Relaxed surfaces of BiSb (R3m)

Miller indices refer to the conventional cell with roughly a = 4.5 Å, c = 11.9 Å. A slab's termination, or an adsorbate's site, needn't be the most stable one. Unless it was free, the lattice is the bulk crystal's, which may come from another functional.

A (11-20) slab (8 Bi and 8 Sb atoms), relaxed in RPBE with the first 4 atoms held:
16
Lattice="4.8814 0 0 1.4379 13.2105 0 0 0 23.4751" pbc="T T F"
Bi 0.018 0.012 11.738
Sb 4.844 3.053 11.738
Bi 0.737 6.617 11.738
Sb 5.563 9.658 11.738
Sb 5.02 3.064 7.349
Bi 4.7 0.108 7.38
Bi 2.696 3.436 9.248
Sb 3.578 12.874 9.257
Bi 3.278 9.885 9.744
Sb 3.029 6.389 9.755
Bi 2.559 3.279 13.731
Sb 3.748 12.994 13.72
Sb 2.859 6.269 14.218
Bi 3.415 10.041 14.227
Bi 5.419 6.713 16.096
Sb 5.739 9.67 16.126

A (11-20) slab with N added as an adsorbate (16 Bi, 1 N and 16 Sb atoms), relaxed in RPBE with the first 20 atoms held:
33
Lattice="9.7627 0 0 1.4379 13.2105 0 0 0 23.4751" pbc="T T F"
Bi 4.7 0.108 6.13
Bi 9.582 0.108 6.13
Sb 5.02 3.064 6.099
Sb 9.901 3.064 6.099
Bi 2.696 3.436 7.998
Bi 7.578 3.436 7.998
Sb 3.578 12.874 8.007
Sb 8.459 12.874 8.007
Sb 3.029 6.389 8.505
Sb 7.911 6.389 8.505
Bi 3.278 9.885 8.494
Bi 8.16 9.885 8.494
Bi 0.018 0.012 10.488
Bi 4.9 0.012 10.488
Sb 4.844 3.053 10.488
Sb 9.725 3.053 10.488
Bi 0.737 6.617 10.488
Bi 5.619 6.617 10.488
Sb 5.563 9.658 10.488
Sb 10.444 9.658 10.488
Sb 2.373 0.238 12.412
Bi 2.457 3.285 12.38
Bi 7.393 3.209 12.466
Sb 8.62 12.901 12.487
Bi 8.253 9.904 12.912
Sb 7.644 6.189 12.989
Bi 3.903 10.325 13.118
Sb 2.621 6.808 13.335
N 2.305 8.862 13.63
Sb 10.484 9.291 14.936
Bi 5.457 6.707 14.988
Bi 9.928 6.333 15.082
Sb 6.065 9.617 15.09

A (11-20) slab with N added as an adsorbate (16 Bi, 1 N and 16 Sb atoms), relaxed in RPBE with the first 20 atoms held:
33
Lattice="9.7627 0 0 1.4379 13.2105 0 0 0 23.4751" pbc="T T F"
Bi 4.7 0.108 6.13
Bi 9.582 0.108 6.13
Sb 5.02 3.064 6.099
Sb 9.901 3.064 6.099
Bi 2.696 3.436 7.998
Bi 7.578 3.436 7.998
Sb 3.578 12.874 8.007
Sb 8.459 12.874 8.007
Sb 3.029 6.389 8.505
Sb 7.911 6.389 8.505
Bi 3.278 9.885 8.494
Bi 8.16 9.885 8.494
Bi 0.018 0.012 10.488
Bi 4.9 0.012 10.488
Sb 4.844 3.053 10.488
Sb 9.725 3.053 10.488
Bi 0.737 6.617 10.488
Bi 5.619 6.617 10.488
Sb 5.563 9.658 10.488
Sb 10.444 9.658 10.488
Bi 2.491 2.835 12.418
Sb 3.821 12.937 12.391
Sb 8.663 13.03 12.449
Bi 7.44 3.326 12.483
Sb 7.781 6.348 12.931
Bi 8.323 10.085 12.988
Sb 2.376 6.006 13.12
Bi 3.541 9.62 13.209
N 3.922 7.339 13.318
Bi 5.501 6.944 14.858
Sb 10.571 9.612 14.962
Sb 5.952 9.911 15.043
Bi 9.965 6.718 15.093

A (11-20) slab (16 Bi and 16 Sb atoms), relaxed in RPBE with the first 20 atoms held:
32
Lattice="9.7627 0 0 1.4379 13.2105 0 0 0 23.4751" pbc="T T F"
Bi 4.7 0.108 6.13
Bi 9.582 0.108 6.13
Sb 5.02 3.064 6.099
Sb 9.901 3.064 6.099
Bi 2.696 3.436 7.998
Bi 7.578 3.436 7.998
Sb 3.578 12.874 8.007
Sb 8.459 12.874 8.007
Sb 3.029 6.389 8.505
Sb 7.911 6.389 8.505
Bi 3.278 9.885 8.494
Bi 8.16 9.885 8.494
Bi 0.018 0.012 10.488
Bi 4.9 0.012 10.488
Sb 4.844 3.053 10.488
Sb 9.725 3.053 10.488
Bi 0.737 6.617 10.488
Bi 5.619 6.617 10.488
Sb 5.563 9.658 10.488
Sb 10.444 9.658 10.488
Sb 2.395 0.048 12.4
Bi 2.494 3.317 12.418
Bi 7.37 3.18 12.467
Sb 8.652 12.889 12.482
Bi 8.329 9.866 12.902
Bi 3.836 10.281 12.997
Sb 7.554 6.167 13.06
Sb 2.443 6.644 13.301
Sb 10.689 8.996 14.67
Bi 5.293 6.809 14.953
Sb 5.974 9.739 14.973
Bi 9.849 6.193 15.131

A (0001) slab (4 Bi and 4 Sb atoms), relaxed in r2SCAN+rVV10 with the first 4 atoms held:
8
Lattice="4.4358 0 0 -2.2179 3.8415 0 0 0 27.7007" pbc="T T F"
Bi 0 2.561 11.124
Sb 0 0 12.682
Bi 2.218 1.281 15.019
Sb 0 2.561 16.576
Bi 0 0 7.173
Sb 2.218 1.281 8.726
Bi 0 0 18.999
Sb 2.218 1.281 20.557

A (11-20) slab (14 Bi and 14 Sb atoms), relaxed in r2SCAN+rVV10:
28
Lattice="7.683 0 0 -2.561 7.7887 0 0 0 29.9853" pbc="T T F"
Sb -0.133 6.231 7.441
Bi 0.118 0.115 7.582
Bi 3.867 0.02 9.531
Sb 1.211 2.279 9.492
Bi -1.129 4.099 9.51
Sb 3.731 6.161 9.512
Bi 0.044 0.131 11.498
Sb -0.111 6.129 11.562
Sb 5.062 2.336 11.736
Bi 2.68 3.926 11.748
Sb 1.175 2.231 13.937
Sb 3.785 6.186 13.921
Bi 3.971 0.079 13.964
Bi -1.222 3.939 13.998
Bi 0.13 0.079 16.022
Sb 5.017 2.231 16.048
Bi 2.62 3.939 15.988
Sb -0.057 6.186 16.065
Sb 1.221 2.336 18.249
Bi -1.161 3.926 18.238
Sb 3.731 6.129 18.423
Bi 3.885 0.131 18.487
Bi 0.025 0.02 20.455
Sb 5.053 2.279 20.493
Bi 2.713 4.099 20.476
Sb -0.11 6.161 20.474
Bi 3.96 0.115 22.404
Sb 3.709 6.231 22.544

A (01-12) slab (5 Bi and 5 Sb atoms), relaxed in r2SCAN+rVV10 with the first 2 atoms held:
10
Lattice="4.4358 0 0 0 4.661 0 0 0 27.5127" pbc="T T F"
Sb 0 0.32 13.649
Bi 2.218 2.976 13.863
Sb 0 0.167 7.425
Bi 2.218 2.887 7.622
Bi 0 0.524 10.448
Sb 2.218 2.523 10.606
Bi 0 0.608 16.958
Sb 2.218 2.608 16.981
Bi 2.218 3.038 19.949
Sb 0 0.315 19.995

A (01-15) slab (8 Bi and 8 Sb atoms), relaxed in r2SCAN+rVV10 with the first 6 atoms held:
16
Lattice="4.4358 0 0 2.2179 7.4939 0 0 0 29.0997" pbc="T T F"
Sb 4.436 2.825 11.888
Bi 2.218 5.133 13.219
Sb 4.436 7.037 13.884
Bi 4.436 1.851 15.215
Sb 2.218 3.755 15.881
Bi 4.436 6.063 17.212
Bi 2.23 7.452 7.407
Sb 2.233 1.809 7.997
Bi 4.441 4.212 9.273
Sb 2.23 6.041 10.034
Bi 2.211 0.981 11.07
Sb 4.445 0.428 17.956
Bi 2.2 2.911 19.097
Sb 4.427 4.707 19.88
Bi 2.193 7.271 20.94
Sb 2.199 1.549 21.747
